Relaxed surfaces of PtCd7Sn16Mg8P32 (P-4)

Miller indices refer to the conventional cell with roughly a = 11.8 Å, c = 11.3 Å. A slab's termination, or an adsorbate's site, needn't be the most stable one. Unless it was free, the lattice is the bulk crystal's, which may come from another functional.

A (110) slab (14 Cd, 16 Mg, 64 P, 2 Pt and 32 Sn atoms), relaxed in r2SCAN with the first 64 atoms held:
128
Lattice="11.3654 0 0 0 16.7923 0 0 0 29.1539" pbc="T T F"
Cd 0 0 11.444
Sn 5.683 0 11.444
P 4.26 2.07 11.42
P 9.905 2.12 11.45
Sn 0.029 4.142 11.441
Cd 5.653 4.237 11.448
P 10.196 6.356 11.434
Pt 0 8.396 11.444
Sn 5.683 8.396 11.444
P 4.195 10.43 11.433
Cd 5.653 12.555 11.441
Sn 0.029 12.651 11.447
P 9.905 14.672 11.439
P 4.195 6.362 11.456
P 10.196 10.436 11.455
P 4.26 14.723 11.469
P 7.106 0.025 13.514
Sn 8.5 2.117 13.534
P 1.449 4.18 13.514
Sn 2.74 6.334 13.523
Mg 8.623 6.329 13.502
P 1.169 8.386 13.484
P 7.17 8.407 13.478
Mg 2.742 10.453 13.512
Sn 8.625 10.475 13.507
P 1.452 12.631 13.515
Mg 8.486 14.685 13.538
Mg 2.88 2.094 13.551
P 7.129 4.228 13.568
P 7.136 12.541 13.553
Sn 2.866 14.703 13.562
P 1.46 16.787 13.564
Sn 11.336 0.003 15.586
P 9.914 2.071 15.606
Sn 5.668 4.198 15.642
Cd 11.363 4.198 15.642
P 4.23 6.288 15.59
Cd 5.712 8.399 15.603
P 4.236 10.52 15.612
Cd 0.002 12.594 15.642
Sn 5.697 12.594 15.642
P 9.917 14.723 15.625
P 4.23 2.108 15.695
P 9.914 6.326 15.679
Sn 11.336 8.393 15.699
P 9.917 10.466 15.66
P 4.236 14.669 15.673
Cd 5.712 16.789 15.682
P 7.129 4.168 17.717
Mg 2.88 6.302 17.734
P 1.46 8.401 17.721
Sn 2.866 10.486 17.723
Mg 8.486 10.503 17.747
P 7.136 12.647 17.732
P 1.169 0.01 17.801
Sn 2.74 2.062 17.762
Mg 8.623 2.068 17.783
P 1.449 4.216 17.771
Sn 8.5 6.279 17.751
P 7.106 8.372 17.771
P 1.452 12.557 17.77
Mg 2.742 14.735 17.773
Sn 8.625 14.714 17.778
P 7.17 16.781 17.807
P 9.756 2.031 6.924
P 9.732 10.46 6.906
P 4.13 14.579 6.948
P 4.041 6.25 7.014
P 9.776 6.348 7.107
P 9.78 14.752 7.147
P 4.181 2.174 7.163
P 4.069 10.503 7.202
Cd 10.981 4.12 7.632
Sn 10.977 8.502 7.553
Cd 10.981 12.515 7.645
Cd 5.324 16.689 7.642
Sn 10.957 0.101 7.687
Cd 5.314 8.303 7.716
Sn 5.291 12.627 7.74
Sn 5.3 4.343 7.763
Mg 8.587 2.076 9.222
Mg 2.945 14.661 9.231
Sn 2.862 2.085 9.303
Mg 2.811 6.313 9.281
Mg 8.713 10.429 9.26
P 7.201 12.513 9.344
Sn 8.518 14.673 9.322
P 1.489 16.757 9.295
P 1.463 4.169 9.387
P 7.215 4.222 9.358
Sn 8.641 6.334 9.35
P 1.233 8.364 9.44
P 7.191 8.402 9.425
Sn 2.738 10.445 9.354
P 1.464 12.614 9.389
P 7.148 16.78 9.406
P 4.233 2.065 19.806
Sn 11.35 4.182 19.847
P 9.938 6.273 19.802
P 4.274 10.499 19.809
P 9.959 10.474 19.828
Sn 0.01 12.567 19.843
P 4.249 14.727 19.829
P 10.204 14.835 19.763
P 10.202 1.906 19.854
P 4.289 6.297 19.889
Sn 5.68 8.406 19.869
Sn 5.693 16.786 19.874
Cd 5.772 4.15 19.96
Cd 0.099 8.368 19.962
Cd 5.756 12.628 19.971
Pt 0.318 16.643 20.04
Sn 2.221 14.933 21.306
Sn 8.262 2.197 21.438
Mg 2.404 2.25 21.492
Sn 2.412 6.511 21.524
Sn 8.131 10.647 21.501
Mg 8.364 14.782 21.53
Mg 8.193 6.281 21.598
Mg 2.491 10.553 21.584
P 7.03 0.096 22.008
P 1.202 4.389 22.048
P 6.955 8.505 22.039
P 1.219 12.745 22.016
P 1.154 0.163 22.179
P 7.059 4.133 22.227
P 7.109 12.702 22.208
P 1.267 8.474 22.299

A (101) slab (14 Cd, 16 Mg, 64 P, 2 Pt and 32 Sn atoms), relaxed in r2SCAN with the first 63 atoms held:
128
Lattice="11.874 0 0 0 16.4366 0 0 0 28.9062" pbc="T T F"
P 10.424 9.704 11.255
P 4.491 1.694 11.407
P 10.434 1.74 11.405
Sn 5.957 3.737 11.381
Sn 11.863 3.849 11.448
P 4.459 5.749 11.412
Pt 0 7.859 11.403
Cd 5.937 7.857 11.401
P 4.445 9.957 11.4
Mg 11.867 11.862 11.367
Mg 5.946 11.993 11.432
P 4.456 14.048 11.375
P 10.428 14.002 11.387
Sn 0 16.087 11.413
Sn 5.937 16.077 11.403
P 10.439 6.003 11.561
P 1.45 7.631 13.24
Mg 2.966 1.572 13.434
Mg 8.907 1.585 13.421
P 1.518 3.646 13.43
P 7.432 3.646 13.414
Sn 2.928 9.745 13.39
Sn 8.946 9.762 13.375
P 1.446 11.793 13.444
Sn 3.01 5.667 13.46
Sn 8.868 5.704 13.506
P 7.429 7.764 13.499
P 7.452 11.824 13.462
Cd 2.943 13.89 13.455
Cd 8.935 13.935 13.495
P 1.44 15.987 13.5
P 7.383 15.991 13.455
Mg 0.007 7.648 15.4
P 10.428 9.726 15.422
P 4.442 1.474 15.492
P 10.356 1.49 15.494
Cd 0 3.571 15.51
Cd 5.937 3.57 15.508
P 10.344 5.642 15.535
P 4.434 5.66 15.529
Mg 5.928 7.707 15.534
P 4.422 9.743 15.454
Sn 0 11.788 15.508
Sn 5.937 11.778 15.498
Sn 5.917 15.876 15.495
P 4.449 13.833 15.553
P 10.444 13.862 15.583
Sn 0.011 15.938 15.609
Sn 8.863 1.432 17.514
P 1.446 7.574 17.539
Cd 8.931 9.645 17.519
P 7.415 15.819 17.507
Sn 3.006 1.476 17.553
P 1.53 3.506 17.579
P 7.44 3.499 17.597
Sn 8.912 5.537 17.592
Sn 2.962 5.566 17.565
P 7.418 7.56 17.586
Cd 2.939 9.683 17.565
P 7.425 11.744 17.553
P 1.43 11.772 17.583
Mg 2.917 13.827 17.628
Mg 8.957 13.816 17.638
P 10.283 1.906 6.92
P 4.343 1.905 6.97
P 4.169 14.223 7.044
P 4.351 5.944 7.147
P 4.332 9.991 7.14
P 10.113 14.192 7.059
P 10.43 6.016 7.269
P 10.364 9.909 7.261
Mg 5.558 16.214 7.618
Mg 11.475 16.214 7.6
Cd 5.562 12.237 7.662
Cd 11.495 12.2 7.683
Sn 5.531 3.821 7.75
Sn 11.456 3.813 7.766
Sn 5.566 7.97 7.83
Sn 11.573 7.992 8.274
Cd 9.004 1.744 9.2
Cd 3.029 1.776 9.242
Sn 3.042 14.165 9.237
P 7.497 7.954 9.328
Sn 3.033 10.141 9.301
Sn 8.862 10.09 9.258
Sn 8.989 14.136 9.25
P 7.428 16.139 9.348
P 1.469 16.156 9.346
P 1.462 3.87 9.397
P 7.453 3.86 9.354
Mg 2.968 5.893 9.358
Mg 8.972 5.905 9.387
P 1.536 12.122 9.366
P 7.437 12.12 9.385
P 1.688 8.062 9.746
P 1.431 15.956 17.761
P 10.521 1.135 19.434
P 4.449 1.39 19.628
P 10.442 5.435 19.603
P 4.476 5.466 19.601
P 4.486 9.534 19.629
P 10.414 9.573 19.626
Sn 5.945 11.557 19.613
P 4.505 13.65 19.59
Pt 0.05 15.722 19.626
Mg 0.076 3.343 19.703
Sn 0.062 7.512 19.703
Sn 6.009 7.494 19.733
Sn 11.853 11.639 19.674
P 10.496 13.856 19.748
Cd 5.96 15.756 19.677
Mg 6.012 3.428 19.758
Sn 8.622 1.227 21.127
Sn 2.514 1.31 21.203
Sn 8.533 13.619 21.21
Cd 2.506 5.367 21.275
Cd 8.513 5.43 21.297
Mg 2.604 9.436 21.303
Mg 8.547 9.433 21.31
Sn 2.685 13.577 21.261
P 1.295 15.578 21.632
P 1.332 11.598 21.803
P 7.253 11.597 21.773
P 7.461 3.183 21.877
P 1.218 7.463 21.869
P 7.165 7.462 21.912
P 7.381 15.669 21.939
P 1.287 3.224 21.955

A (121) slab (21 Cd, 24 Mg, 96 P, 3 Pt and 48 Sn atoms), relaxed in r2SCAN with the first 64 atoms held:
192
Lattice="16.4366 0 0 -0.7191 20.2642 0 0 0 27.7497" pbc="T T F"
P 11.752 9.047 12.04
P 15.812 9.004 12.037
Sn 15.497 16.558 12.001
Cd 3.57 6.501 12.069
Sn 7.701 6.5 12.093
Sn 11.798 6.509 12.075
Mg 15.869 6.474 12.061
P 7.585 9.012 12.101
P 3.494 9.074 12.085
Sn 3.21 16.633 12.069
Cd 11.427 16.632 12.068
Mg 7.351 16.725 12.127
P 15.448 19.104 12.079
P 3.206 19.153 12.107
P 11.352 19.207 12.058
P 7.368 19.321 12.224
Sn 5.664 3.127 13.246
P 9.744 5.592 13.249
Mg 1.182 13.199 13.185
Sn 9.461 13.209 13.249
P 1.137 15.734 13.184
Mg 9.749 3.014 13.275
Sn 1.574 3.091 13.275
Cd 13.894 3.078 13.294
P 1.48 5.603 13.275
P 5.665 5.638 13.29
P 13.833 5.657 13.329
Sn 13.566 13.244 13.334
Cd 5.354 13.279 13.276
P 9.357 15.715 13.294
P 13.508 15.756 13.308
P 5.272 15.855 13.291
P 7.62 2.033 14.394
P 3.634 2.241 14.427
P 11.499 12.342 14.439
P 11.804 2.179 14.506
P 16.002 2.223 14.519
Sn 7.499 9.828 14.475
Mg 11.583 9.81 14.45
Cd 15.719 9.829 14.476
Sn 3.402 9.857 14.472
P 7.439 12.339 14.463
P 3.255 12.37 14.476
P 15.616 12.401 14.511
Sn 11.15 19.917 14.458
Mg 3.137 19.985 14.502
Pt 7.14 19.96 14.475
Sn 15.348 19.951 14.469
P 8.996 18.991 15.545
Sn 1.473 6.446 15.641
P 5.445 8.977 15.644
Cd 1.064 16.543 15.631
P 13.259 19.114 15.641
Mg 5.568 6.441 15.692
Cd 9.686 6.411 15.699
Sn 13.831 6.454 15.749
P 1.39 8.954 15.667
P 9.528 8.983 15.691
P 13.619 8.955 15.686
Sn 9.294 16.494 15.679
Sn 5.237 16.646 15.692
Mg 13.413 16.586 15.696
P 0.997 19.125 15.656
P 5.294 19.23 15.736
P 11.398 2.703 7.236
P 0.626 2.19 7.349
P 9.217 3.114 7.269
P 2.86 12.861 7.318
P 2.811 2.239 7.378
P 8.499 12.367 7.369
P 10.686 12.414 7.408
Cd 11.994 0.274 7.734
P 0.725 13.45 7.687
Mg 8.266 0.782 7.837
Cd 3.367 10.397 7.777
Sn 1.626 6.491 7.934
Sn 7.762 10.016 7.928
Sn 15.616 20.122 7.933
Sn 11.467 10.164 8.005
Sn 13.422 16.476 8.001
Sn 9.487 16.62 7.965
Sn 3.642 0.025 8.069
Sn 5.625 6.372 8.079
Mg -0.365 11.081 8.202
P 5.534 9.09 8.331
P 13.396 19.192 8.337
Mg 9.619 5.514 8.396
P 9.664 8.506 8.41
P 1.265 9.1 8.44
P 13.87 9.463 8.408
P 5.327 19.542 8.438
Mg 1.024 15.887 8.537
P 1.099 18.661 8.472
P 9.184 19.222 8.456
Cd 13.992 6.877 8.914
Cd 5.426 16.951 8.933
Sn 12.058 3.159 9.641
P 16.145 5.75 9.591
P 3.571 5.904 9.56
P 15.278 15.666 9.635
P 11.433 16.023 9.553
Sn 16.171 3.233 9.677
Mg 3.643 3.387 9.655
P 11.844 5.699 9.661
P 7.555 5.767 9.723
Sn 3.464 13.27 9.694
Sn 7.641 13.394 9.706
Mg 11.647 13.518 9.7
P 3.281 15.816 9.684
P 7.598 15.923 9.654
Cd 8.008 3.207 9.776
Pt 15.955 13.277 9.778
P 14.121 2.275 10.787
P 5.763 2.358 10.796
Sn 1.449 9.784 10.842
Mg 5.548 9.852 10.814
P 1.306 12.311 10.837
P 5.571 12.415 10.794
P 13.895 12.614 10.838
Mg 13.423 19.981 10.818
Sn 9.343 20.051 10.829
P 1.72 2.323 10.918
Cd 9.64 9.842 10.869
Sn 13.814 10.061 10.939
P 9.656 12.452 10.897
Cd 1.098 19.985 10.945
P 10.095 2.295 10.973
Sn 5.271 20.129 10.989
Sn 7.641 3.036 16.755
Mg 7.29 13.221 16.785
Sn 3.23 13.275 16.822
Sn 11.903 2.894 16.887
Mg 15.878 2.881 16.883
Cd 3.586 3.114 16.863
P 15.869 5.486 16.87
P 3.491 5.673 16.915
Cd 11.528 13.13 16.889
Sn 15.567 13.235 16.865
P 11.367 15.684 16.863
P 3.166 15.802 16.949
P 7.239 15.76 16.939
P 7.612 5.565 16.981
P 15.436 15.738 16.99
P 11.996 5.483 17.223
P 9.724 2.078 17.914
P 1.195 12.212 17.945
P 5.686 2.061 17.987
P 5.228 12.324 17.997
P 9.362 12.333 17.99
P 13.867 2.072 18.117
P 1.534 2.185 18.136
Sn 9.387 9.78 18.126
P 13.642 12.135 18.066
Mg 8.783 19.741 18.1
Sn 0.884 19.821 18.14
Mg 1.297 9.594 18.17
Sn 13.548 9.553 18.16
Cd 5.33 9.669 18.186
Cd 13.306 19.73 18.185
Sn 5.047 19.758 18.251
P 11.02 18.993 18.895
Pt 15.545 6.243 19.036
P 13.23 5.823 19.083
Sn 11.277 16.566 19.249
Sn 3.389 6.7 19.269
P 15.594 8.523 19.253
Sn 7.442 6.518 19.441
Sn 15.433 16.629 19.435
P 2.923 19.194 19.422
P 7.447 9.031 19.487
P 3.288 9.124 19.546
P 11.446 9.39 19.506
Mg 2.942 16.631 19.497
Cd 7.088 16.775 19.493
P 15.363 19.14 19.514
Cd 9.635 3.766 19.678
P 6.951 19.281 19.714
Mg 5.408 3.602 19.821
Sn 0.52 3.787 19.777
Cd 1.109 13.843 19.765
Mg 11.103 6.971 19.92
Sn 8.557 13.651 19.933
Mg 13.363 13.72 19.881
Sn 5.679 13.842 19.9
Sn 14.026 3.527 20.191
P 1.175 6.043 20.423
P 5.316 5.839 20.69
P 9.316 15.825 20.671
P 13.285 15.983 20.682
P 0.887 15.905 20.914
P 4.995 15.878 20.864
P 9.255 5.708 21.014

A (112) slab (21 Cd, 24 Mg, 96 P, 3 Pt and 48 Sn atoms), relaxed in r2SCAN with the first 80 atoms held:
192
Lattice="16.7923 0 0 0 20.2769 0 0 0 28.3594" pbc="T T F"
P 6.362 1.778 11.632
P 10.43 1.759 11.645
Mg 6.339 19.519 11.594
Sn 10.459 19.509 11.599
P 2.07 1.784 11.706
P 14.723 1.825 11.678
Sn 6.279 9.404 11.668
Mg 10.503 9.393 11.659
P 6.276 11.918 11.664
P 10.516 11.926 11.658
Sn 2.09 19.547 11.724
Mg 14.698 19.563 11.73
Mg 2.068 9.5 11.753
Sn 14.714 9.497 11.757
P 2.04 12.094 11.896
P 14.752 12.077 11.908
P 16.782 15.086 12.696
Cd 4.237 2.588 12.844
Cd 12.555 2.583 12.848
Sn 0 2.602 12.87
Sn 8.396 2.602 12.87
P 0.025 5.114 12.889
P 4.228 5.171 12.878
P 12.541 5.163 12.892
Pt 0 12.741 12.87
Cd 8.396 12.741 12.87
Sn 4.254 12.76 12.893
Sn 12.538 12.755 12.896
P 4.235 15.269 12.912
P 8.391 15.315 12.892
P 12.576 15.267 12.91
P 8.407 5.12 12.963
Sn 2.117 5.912 14.032
Mg 14.685 5.907 14.018
P 2.071 8.42 14.042
P 14.723 8.437 14.034
P 6.326 8.481 14.001
P 10.466 8.467 14.014
Mg 2.057 15.99 13.982
Sn 14.73 15.998 13.975
P 14.684 18.544 14.05
P 2.123 18.567 14.043
P 6.273 18.617 14.009
P 10.504 18.632 13.99
Sn 6.306 16.101 14.057
Mg 10.49 16.1 14.074
Mg 6.329 5.954 14.153
Sn 10.475 5.96 14.151
P 0.01 11.707 14.982
P 16.768 1.686 15.209
P 8.385 1.752 15.242
Sn 0.003 9.201 15.231
Cd 4.198 9.263 15.222
Sn 8.393 9.294 15.168
Cd 12.594 9.265 15.225
P 4.216 11.839 15.23
P 12.557 11.84 15.233
Sn 4.198 19.411 15.235
Sn 12.594 19.394 15.212
Cd 8.393 19.452 15.226
P 4.251 1.671 15.255
P 12.564 1.655 15.258
P 8.401 11.804 15.268
Cd 0.003 19.387 15.27
Sn 2.062 12.555 16.305
Mg 14.735 12.565 16.3
P 14.759 15.101 16.338
Mg 2.107 2.439 16.365
Sn 14.675 2.451 16.375
P 2.12 4.973 16.364
P 14.672 4.965 16.37
Mg 6.302 12.61 16.436
Sn 10.486 12.593 16.431
P 2.034 15.083 16.351
P 6.327 15.149 16.384
P 10.466 15.108 16.412
Sn 6.318 2.544 16.463
Mg 10.464 2.547 16.459
P 6.356 5.123 16.614
P 10.436 5.141 16.602
P 16.722 2.036 7.806
P 12.572 12.274 7.836
P 6.474 17.487 7.781
P 12.67 1.79 7.925
P 4.085 12.316 7.919
P 9.934 18.088 7.856
P 8.388 12.185 8.025
P 4.351 1.694 8.056
P 0.024 12.114 8.107
P 8.415 1.249 8.291
Sn 7.47 9.897 8.363
Sn 15.939 9.882 8.432
Pt 7.946 19.285 8.443
Sn 11.965 19.793 8.439
Cd 13.03 9.98 8.628
Sn 5.121 19.689 8.575
Cd 4.386 10.051 8.701
Cd 16.753 20.154 8.843
P 10.414 16.252 8.869
P 14.666 15.489 9.02
Mg 10.516 2.606 9.149
P 6.29 5.175 9.058
P 14.584 5.212 9.13
P 2.051 15.357 9.091
P 6.345 15.805 9.126
Mg 2.082 2.523 9.175
Sn 6.393 2.628 9.226
Sn 10.562 12.344 9.179
Mg 6.163 13.019 9.192
Sn 14.753 2.684 9.253
Sn 2.088 12.86 9.339
Mg 14.642 13 9.276
P 10.453 5.139 9.387
P 2.071 5.016 9.683
Sn 16.719 15.994 10.238
Sn 4.278 5.873 10.412
Sn 12.563 5.894 10.435
Cd 8.3 6.044 10.439
Cd 16.642 6.085 10.401
P 8.368 8.679 10.443
Cd 12.682 16.199 10.421
P 16.782 8.699 10.534
Cd 4.024 16.097 10.489
Sn 8.429 16.15 10.498
P 4.162 8.463 10.593
P 12.632 8.497 10.599
P 8.344 18.639 10.603
P 4.142 18.652 10.606
P 12.641 18.776 10.599
P 0.007 18.537 10.682
P 8.442 8.171 17.365
Cd 4.177 15.95 17.542
Sn 8.404 15.95 17.528
Sn -0.001 15.999 17.507
P 8.336 18.448 17.502
Pt 8.421 5.785 17.624
Cd 16.78 5.786 17.565
Sn 4.134 5.891 17.582
Sn 12.664 5.906 17.562
P 0.061 8.393 17.554
Cd 12.623 15.881 17.585
P 4.174 18.526 17.6
P 12.446 18.479 17.606
P 4.184 8.397 17.737
P 12.67 8.414 17.741
P 0.028 18.503 17.651
Mg 14.613 19.368 18.527
Sn 6.45 9.069 18.729
P 14.595 11.744 18.717
P 2.19 11.839 18.747
P 1.883 1.405 18.765
P 6.296 1.547 18.797
P 10.258 1.503 18.794
P 14.714 1.582 18.773
Mg 10.388 9.14 18.765
Sn 14.856 9.227 18.829
P 6.121 11.593 18.751
P 10.664 11.676 18.78
Mg 6.328 19.301 18.768
Sn 10.307 19.269 18.807
Mg 2.025 9.304 18.875
Sn 2.137 19.151 19.017
Cd 12.46 2.513 19.439
Cd 8.357 12.399 19.399
Cd 16.752 12.784 19.449
Cd 4.034 2.481 19.451
P 8.13 4.432 19.557
P 16.591 4.628 19.948
P 8.421 14.914 19.871
P 3.981 5.032 20.011
P 12.425 5.049 19.969
P 16.741 15.298 19.977
Sn 10.02 5.972 20.066
P 12.66 15.05 20.107
P 4.301 15.156 20.096
Sn 4.186 12.432 20.347
Mg 2.178 16.517 20.271
Sn 14.545 16.661 20.316
Sn 8.301 2.019 20.437
Sn 16.736 2.052 20.377
Mg 6.332 5.975 20.426
Sn 12.65 12.386 20.377
Sn 1.691 6.076 20.492
Sn 6.463 16.308 20.528
Mg 14.683 6.098 20.644
Mg 10.455 16.18 20.602
P 7.205 8.241 21.045
P 9.387 8.184 21.017
P 0.989 8.368 21.13
P 15.593 8.389 21.152
P 9.557 18.471 21.172
P 7.38 18.552 21.159

A (112) slab (21 Cd, 24 Mg, 96 P, 3 Pt and 48 Sn atoms), relaxed in r2SCAN with the first 80 atoms held:
192
Lattice="16.7923 0 0 0 20.2769 0 0 0 28.3594" pbc="T T F"
P 6.362 1.778 11.632
P 10.43 1.759 11.645
Mg 6.339 19.519 11.594
Sn 10.459 19.509 11.599
P 2.07 1.784 11.706
P 14.723 1.825 11.678
Sn 6.279 9.404 11.668
Mg 10.503 9.393 11.659
P 6.276 11.918 11.664
P 10.516 11.926 11.658
Sn 2.09 19.547 11.724
Mg 14.698 19.563 11.73
Mg 2.068 9.5 11.753
Sn 14.714 9.497 11.757
P 2.04 12.094 11.896
P 14.752 12.077 11.908
P 16.782 15.086 12.696
Cd 4.237 2.588 12.844
Cd 12.555 2.583 12.848
Sn 0 2.602 12.87
Sn 8.396 2.602 12.87
P 0.025 5.114 12.889
P 4.228 5.171 12.878
P 12.541 5.163 12.892
Pt 0 12.741 12.87
Cd 8.396 12.741 12.87
Sn 4.254 12.76 12.893
Sn 12.538 12.755 12.896
P 4.235 15.269 12.912
P 8.391 15.315 12.892
P 12.576 15.267 12.91
P 8.407 5.12 12.963
Sn 2.117 5.912 14.032
Mg 14.685 5.907 14.018
P 2.071 8.42 14.042
P 14.723 8.437 14.034
P 6.326 8.481 14.001
P 10.466 8.467 14.014
Mg 2.057 15.99 13.982
Sn 14.73 15.998 13.975
P 14.684 18.544 14.05
P 2.123 18.567 14.043
P 6.273 18.617 14.009
P 10.504 18.632 13.99
Sn 6.306 16.101 14.057
Mg 10.49 16.1 14.074
Mg 6.329 5.954 14.153
Sn 10.475 5.96 14.151
P 0.01 11.707 14.982
P 16.768 1.686 15.209
P 8.385 1.752 15.242
Sn 0.003 9.201 15.231
Cd 4.198 9.263 15.222
Sn 8.393 9.294 15.168
Cd 12.594 9.265 15.225
P 4.216 11.839 15.23
P 12.557 11.84 15.233
Sn 4.198 19.411 15.235
Sn 12.594 19.394 15.212
Cd 8.393 19.452 15.226
P 4.251 1.671 15.255
P 12.564 1.655 15.258
P 8.401 11.804 15.268
Cd 0.003 19.387 15.27
Sn 2.062 12.555 16.305
Mg 14.735 12.565 16.3
P 14.759 15.101 16.338
Mg 2.107 2.439 16.365
Sn 14.675 2.451 16.375
P 2.12 4.973 16.364
P 14.672 4.965 16.37
Mg 6.302 12.61 16.436
Sn 10.486 12.593 16.431
P 2.034 15.083 16.351
P 6.327 15.149 16.384
P 10.466 15.108 16.412
Sn 6.318 2.544 16.463
Mg 10.464 2.547 16.459
P 6.356 5.123 16.614
P 10.436 5.141 16.602
P 16.719 2.035 7.803
P 12.58 12.277 7.842
P 6.476 17.486 7.788
P 12.66 1.798 7.926
P 4.085 12.317 7.923
P 9.936 18.105 7.861
P 8.39 12.192 8.029
P 4.346 1.702 8.064
P 0.027 12.123 8.108
P 8.412 1.254 8.299
Sn 7.474 9.901 8.365
Sn 15.949 9.89 8.445
Pt 7.944 19.287 8.445
Sn 11.964 19.804 8.446
Cd 13.037 9.981 8.632
Sn 5.124 19.703 8.583
Cd 4.377 10.052 8.711
Cd 16.752 20.155 8.84
P 10.417 16.266 8.862
P 14.681 15.492 9.01
P 6.291 5.181 9.069
P 14.593 5.211 9.133
P 2.047 15.363 9.075
P 6.352 15.807 9.126
Mg 2.07 2.549 9.177
Sn 6.391 2.638 9.229
Mg 10.509 2.617 9.156
Sn 10.567 12.343 9.18
Mg 6.163 13.02 9.194
Sn 14.754 2.685 9.251
Sn 2.091 12.869 9.347
Mg 14.648 13.005 9.288
P 10.458 5.151 9.365
P 2.088 5.064 9.545
Sn 16.725 15.998 10.249
Sn 4.26 5.864 10.411
Sn 12.566 5.892 10.431
Cd 8.311 6.042 10.44
Cd 16.673 6.066 10.395
P 8.368 8.68 10.443
Cd 12.705 16.194 10.419
P 16.78 8.69 10.536
Cd 4.012 16.093 10.488
Sn 8.437 16.152 10.499
P 4.164 8.46 10.597
P 12.632 8.495 10.599
P 4.142 18.648 10.603
P 8.344 18.64 10.605
P 12.64 18.771 10.599
P 0.008 18.54 10.68
P 8.441 8.172 17.367
Sn 8.404 15.95 17.529
Sn -0.001 15.998 17.508
Cd 4.177 15.95 17.542
P 8.336 18.448 17.502
Pt 8.42 5.784 17.62
Cd 16.78 5.781 17.567
Sn 4.132 5.889 17.583
Sn 12.665 5.903 17.562
P 0.061 8.387 17.554
Cd 12.624 15.881 17.584
P 4.175 18.525 17.599
P 12.446 18.478 17.606
P 4.183 8.395 17.738
P 12.67 8.412 17.741
P 0.029 18.501 17.651
Mg 14.614 19.367 18.527
Sn 6.448 9.069 18.729
P 14.597 11.74 18.715
P 2.19 11.835 18.746
P 1.881 1.404 18.765
P 6.293 1.546 18.797
P 10.259 1.502 18.793
P 14.714 1.581 18.773
Mg 10.389 9.139 18.765
Sn 14.858 9.221 18.829
P 6.121 11.593 18.75
P 10.664 11.675 18.78
Mg 6.327 19.3 18.77
Sn 10.307 19.268 18.807
Mg 2.023 9.299 18.876
Sn 2.138 19.151 19.017
Cd 12.462 2.512 19.439
Cd 8.358 12.399 19.399
Cd 16.753 12.782 19.449
Cd 4.032 2.48 19.452
P 8.124 4.437 19.558
P 8.423 14.914 19.872
P 16.591 4.623 19.951
P 3.98 5.031 20.013
P 12.424 5.048 19.97
P 16.742 15.295 19.979
Sn 10.02 5.972 20.064
P 12.664 15.048 20.106
P 4.3 15.155 20.097
Sn 4.185 12.433 20.343
Mg 2.178 16.52 20.27
Sn 14.548 16.661 20.318
Sn 8.3 2.023 20.429
Sn 16.735 2.046 20.382
Mg 6.327 5.978 20.431
Sn 12.652 12.385 20.372
Sn 1.689 6.073 20.495
Sn 6.463 16.306 20.527
Mg 14.685 6.095 20.645
Mg 10.459 16.179 20.602
P 7.206 8.243 21.045
P 9.387 8.184 21.017
P 0.989 8.365 21.132
P 15.593 8.386 21.154
P 7.382 18.549 21.16
P 9.559 18.469 21.172
